Relaxed structures: GaAs0.25Sb0.75/AlAs on In0.275Al0.725As(001)

Each layer is strained to the substrate's lattice, and an alloy is one quasirandom cell.

Bulk AlAs, strained in its (001) plane (AlAs), relaxed in r2SCAN+rVV10:
{"group": "I-4m2", "cell": {"a": 4.088, "c": 5.55}, "sites": [["Al", "2a", 0, 0, 0], ["As", "2d", 0, 0.5, 0.75]]}

A superlattice of the two layers (24 Al, 30 As, 24 Ga and 18 Sb atoms), relaxed in r2SCAN:
96
Lattice="8.1756 0 0 0 8.1756 0 0 0 35.2147" pbc="T T T"
Ga 0.003 4.094 0.694
Ga 4.082 4.064 0.736
Ga 4.003 0.023 0.824
Ga 0.078 8.173 0.788
As 2.021 0.023 2.297
Sb 6.148 0.012 2.322
Sb 2.022 4.084 2.306
Sb 6.152 4.069 2.305
Ga 1.961 1.961 3.829
Ga 2.038 6.238 3.772
Ga 6.236 2.042 3.93
Ga 6.13 6.125 3.871
As 0.032 2.024 5.374
Sb 4.075 2.028 5.372
Sb 0.021 6.142 5.419
Sb 4.06 6.147 5.421
Ga 0.003 0.114 6.905
Ga 0.022 3.966 6.886
Ga 4.09 0.028 6.997
Ga 4.072 4.059 6.974
Sb 2.025 0.058 8.541
Sb 6.155 0.061 8.538
Sb 2.026 4.021 8.545
Sb 6.154 4.026 8.536
Ga 2.029 6.129 10.03
Ga 6.147 6.144 10.045
Ga 2.044 2.038 10.234
Ga 6.13 2.027 10.248
As 0.013 2.02 11.637
As 4.072 2.022 11.64
Sb 4.075 6.147 11.63
Sb 0.012 6.15 11.63
Ga 4.088 3.973 13.097
Ga 8.174 3.989 13.066
Ga 0.077 0.095 13.161
Ga 3.999 0.11 13.181
As 2.022 0.078 14.664
Sb 6.142 0.062 14.685
Sb 2.026 4.047 14.665
Sb 6.149 4.023 14.678
Ga 2.038 6.244 16.075
Ga 1.957 1.971 16.249
Ga 6.129 6.13 16.178
Ga 6.235 2.042 16.357
Sb 0.025 6.149 17.723
Sb 4.056 6.152 17.728
As 0.034 2.025 17.802
Sb 4.068 2.026 17.788
Al 0.004 0.078 19.293
Al 0.027 4.007 19.258
Al 4.061 4.1 19.357
Al 4.087 8.165 19.396
As 2.019 0.008 20.734
As 6.16 0.01 20.725
As 2.017 4.079 20.729
As 6.156 4.081 20.678
Al 2.04 2.045 22.125
Al 6.135 2.055 22.105
Al 2.019 6.131 22.106
Al 6.157 6.123 22.087
As 4.092 2.047 23.493
As 8.171 2.047 23.504
As 4.092 6.129 23.462
As 8.171 6.129 23.509
Al 8.172 0.002 24.886
Al 4.089 4.094 24.872
Al 8.174 4.087 24.89
Al 4.09 8.169 24.868
As 2.048 4.089 26.265
As 6.127 4.089 26.265
As 2.048 8.174 26.265
As 6.127 8.174 26.266
Al 2.046 2.046 27.653
Al 6.129 2.045 27.65
Al 2.045 6.129 27.654
Al 6.13 6.13 27.651
As 4.09 2.048 29.039
As 8.172 2.047 29.04
As 4.09 6.128 29.038
As 8.172 6.127 29.037
Al 4.088 -0.001 30.415
Al 4.096 4.088 30.432
Al 8.166 4.09 30.436
Al 8.174 8.172 30.419
As 2.046 4.091 31.805
As 6.128 4.091 31.846
As 2.047 8.171 31.795
As 6.128 8.173 31.802
Al 2.043 2.04 33.173
Al 6.13 2.021 33.207
Al 2.055 6.135 33.189
Al 6.121 6.156 33.222
As 0.016 2.022 34.566
As 4.068 2.021 34.571
As 0.017 6.156 34.562
As 4.071 6.152 34.613
